Relaxed surfaces of Sr4GeN4 (C2/c)

Miller indices refer to the conventional cell with roughly a = 6.8 Å, b = 12.0 Å, c = 8.6 Å, beta = 105.8°. A slab's termination, or an adsorbate's site, needn't be the most stable one. Unless it was free, the lattice is the bulk crystal's, which may come from another functional.

A (011) slab (8 Ge, 32 N and 32 Sr atoms), relaxed in r2SCAN:
72
Lattice="6.7163 0 0 2.3067 14.4451 0 0 0 28.7097" pbc="T T F"
Sr 2.662 2.042 7.823
Sr 7.209 8.885 7.947
N 0.9 3.455 8.716
N 6.852 6.497 8.673
Sr 6.3 0.812 8.762
Ge 1.402 5.233 8.844
N 2.485 9.902 8.764
Sr 4.315 11.581 9.142
N 2.02 0.031 9.152
Sr 3.899 8.088 9.423
Sr 5.286 4.388 9.546
N 4.283 2.097 9.607
N 2.895 5.541 9.836
N 5.857 9.769 9.907
Ge 3.583 0.4 10.212
Sr 7.891 11.139 10.441
N 7.427 13.732 10.388
Sr 2.002 3.159 11.048
Sr 6.829 7.293 11.071
Sr 3.208 13.777 11.483
Ge 5.225 10.027 11.756
N 3.899 11.4 11.905
N 2.948 0.768 11.956
N 4.543 8.274 12.131
N 6.041 4.729 12.161
Sr 3.506 6.027 12.187
Sr 5.186 1.945 12.395
N 6.742 10.371 12.872
Sr 6.539 13.124 12.853
N 1.414 7.01 13.193
Sr 2.384 9.283 13.157
N 6.603 0.194 13.527
Ge 7.388 5.237 13.465
N 2.132 4.028 13.563
Sr 1.998 1.548 14.055
Sr 5.973 8.027 14.203
Sr 2.846 12.138 14.506
Sr 4.514 4.172 14.655
N 4.38 1.691 15.147
Ge 5.84 0.483 15.245
N 6.626 5.525 15.183
N 7.405 13.155 15.516
Sr 6.435 10.882 15.553
N 2.078 9.794 15.838
Sr 2.281 7.041 15.856
Sr 1.327 3.775 16.315
N 0.471 0.991 16.549
Sr 5.313 14.138 16.522
N 4.277 11.891 16.578
N 3.565 4.952 16.754
N 4.92 8.765 16.805
Ge 3.595 10.138 16.953
Sr 5.611 6.388 17.227
Sr 8.707 12.872 17.639
Sr 4.511 2.56 17.662
N 1.393 6.433 18.322
Sr 7.645 9.026 18.269
Ge 2.929 5.32 18.498
N 2.962 10.396 18.803
N 3.618 0.179 18.874
N 2.23 3.623 19.102
Sr 1.227 1.331 19.164
Sr 4.921 12.076 19.287
N 4.492 5.689 19.558
Sr 4.505 8.584 19.568
Ge 5.11 0.487 19.866
Sr 6.929 4.907 19.947
N 6.334 10.263 19.945
N 5.613 2.265 19.994
N 8.684 13.667 20.037
Sr 8.326 11.28 20.763
Sr 3.851 3.678 20.887

A (13-3) slab (10 Ge, 40 N and 40 Sr atoms), relaxed in r2SCAN:
90
Lattice="11.7015 0 0 -3.6599 12.2194 0 0 0 27.8719" pbc="T T F"
Sr 3.572 8.064 7.893
Sr 7.045 8.966 8.989
Sr 1.043 3.893 9.088
Sr 4.264 1.854 9.183
N 5.432 7.321 9.237
Sr 7.669 3.275 9.291
N 10.225 3.338 9.264
N 2.499 6.412 9.305
Sr 10.847 1.089 9.376
N 1.791 1.505 9.417
N 2.782 9.933 9.409
Ge 3.915 11.385 9.421
N 4.924 4.127 9.476
Sr 0.619 8.164 9.716
N 5.678 10.974 9.715
N 6.847 0.798 9.751
Ge 4.301 5.843 9.789
Sr -2.011 11.134 10.063
N 8.431 8.801 11.082
Sr 4.206 8.71 11.179
Sr 1.466 11.49 11.243
Ge 1.813 1.718 11.341
Sr 6.984 6.349 11.302
N -0.343 9.894 11.31
Sr 10.232 4.482 11.39
N -0.526 6.912 11.614
N 7.73 4.001 11.736
N 4.394 6.147 11.691
N 0.568 0.289 11.845
Sr 1.853 5.768 11.77
N 1.095 3.372 11.9
Ge -1.53 8.505 11.886
N 3.569 1.29 11.989
Sr 5.004 3.69 11.983
Sr 6.704 10.92 12.032
Sr 7.588 1.35 12.252
Sr -1.385 11.458 13.347
Sr 11.066 1.868 13.479
N 2.59 11.27 13.508
N 9.238 0.184 13.71
Ge 7.773 4.239 13.654
Sr 1.176 8.891 13.678
N 5.111 9.314 13.697
N -1.566 8.78 13.755
Sr 7.635 8.37 13.867
Sr 4.476 6.855 14.004
N 1.976 6.445 14.117
N 6.533 2.822 14.162
N 7 5.912 14.175
Sr -0.766 6.335 14.194
Ge 4.338 10.986 14.217
Sr 4.706 1.138 14.393
N 9.521 3.956 14.364
Sr 1.795 3.768 14.525
Sr 8.184 1.656 15.619
Sr 5.407 4.306 15.84
N 0.5 1.716 15.882
Sr 7.108 11.536 15.889
N 3.501 2.717 16.027
Ge 1.94 6.72 15.986
N -0.685 11.853 15.972
Sr -1.443 9.458 16.102
N 4.382 11.224 16.136
N 7.718 9.078 16.181
N 0.936 8.313 16.258
Ge 2.256 1.288 16.531
Sr 1.88 10.744 16.482
Sr -1.056 3.736 16.629
N 0.752 5.332 16.562
Sr 5.128 8.876 16.57
Sr 7.905 6.516 16.693
N 3.681 6.424 16.79
Sr 2.42 4.092 17.809
N 8.924 2.209 18.121
Ge 7.81 9.383 18.082
N 6.434 4.251 18.156
Sr -0.209 7.062 18.156
N 7.188 11.098 18.396
N 2.279 1.501 18.455
Sr 4.924 1.917 18.496
Ge 8.196 3.84 18.451
N 9.329 5.292 18.463
N 6.679 7.905 18.635
N -2.089 8.814 18.567
N 1.886 11.887 18.608
Sr 4.442 11.95 18.581
Sr -0.195 1.152 18.689
Sr -0.633 11.332 18.784
Sr 5.066 6.259 18.883
Sr 8.539 7.161 19.979

A (021) slab (6 Ge, 24 N and 24 Sr atoms), relaxed in r2SCAN with the first 18 atoms held:
54
Lattice="6.7163 0 0 -1.0515 10.1178 0 0 0 29.124" pbc="T T F"
Sr 0.935 3.553 12.513
N 2.311 1.476 12.791
Sr 2.088 8.909 12.922
N 1.335 6.221 13.31
Sr 5.584 7.412 13.518
Sr 4.43 2.525 13.754
N 4.228 5.035 14.173
N -0.106 9.503 14.312
Ge 1.628 1.169 14.566
Ge 2.781 6.222 14.558
N 3.464 8.005 14.812
N 0.182 2.356 14.951
Sr -0.021 4.867 15.37
Sr 4.491 10.097 15.606
N 3.075 1.17 15.814
Sr 1.27 8.6 16.202
N 2.099 5.915 16.333
Sr 3.475 3.838 16.611
Sr 5.319 0.419 8.039
Sr 5.24 5.568 8.061
N 5.342 8.19 8.29
Sr 0.647 9.477 8.31
Sr 2.177 3.915 8.531
N 4.493 2.873 8.67
N 0.661 1.503 9.212
N 3.241 6.111 9.392
Ge 4.065 7.851 9.685
Ge 6.068 2.848 9.76
N 2.73 9.229 9.783
N 0.107 4.569 9.861
Sr 3.315 1.458 10.562
Sr 1.01 6.709 10.569
N 5.129 7.741 11.229
Sr 4.469 5.173 11.411
N 5.487 2.458 11.523
Sr 0.081 0.261 11.664
Sr 4.328 7.13 17.46
N 5.639 4.933 17.601
Sr -0.059 2.218 17.713
N 4.946 9.768 17.895
Sr 3.399 0.682 18.555
Sr 1.095 5.933 18.562
N 4.302 2.822 19.263
N 0.628 8.28 19.341
Ge 5.058 4.543 19.364
Ge -0.707 9.658 19.439
N 1.169 1.28 19.732
N 3.749 5.888 19.912
N -0.083 4.518 20.454
Sr 2.233 3.476 20.593
Sr 2.711 8.031 20.814
N 4.733 9.319 20.834
Sr 5.886 1.823 21.063
Sr 5.807 6.972 21.085

A (110) slab (4 Ge, 16 N and 16 Sr atoms), relaxed in r2SCAN:
36
Lattice="6.8343 0 0 1.1334 8.4247 0 0 0 26.3517" pbc="T T F"
Sr 2.84 6.255 7.86
Sr 1.813 1.865 8.226
N 3.189 3.835 8.941
Sr 4.905 1.87 9.017
N 0.957 5.991 9.084
N 4.057 8.105 9.151
N 6.99 3.089 9.398
Sr 5.451 5.392 9.546
Ge 1.552 4.372 9.843
Sr 7.826 7.426 10.983
Ge 4.591 8.226 10.996
N 4.952 1.001 11.259
N 1.67 4.508 11.723
N 5.358 6.633 11.733
Sr 7.116 2.222 11.763
N 2.07 0.366 12.159
Sr 3.539 2.733 12.476
Sr 3.145 6.147 13.006
Sr 6.424 5.123 13.346
Sr 4.897 0.112 13.876
N 6.366 2.479 14.193
Sr 1.32 0.623 14.589
N 4.211 4.637 14.619
N 1.065 6.762 14.628
N 3.483 1.844 15.093
Ge 4.978 3.044 15.356
Sr 1.743 3.844 15.369
Ge 1.183 6.897 16.508
Sr 4.118 5.878 16.805
N 2.579 8.181 16.954
N 5.512 3.164 17.2
Sr 3.531 0.975 17.335
N 1.778 5.278 17.268
N 6.38 7.435 17.41
Sr 6.623 0.98 18.126
Sr 6.729 5.015 18.491
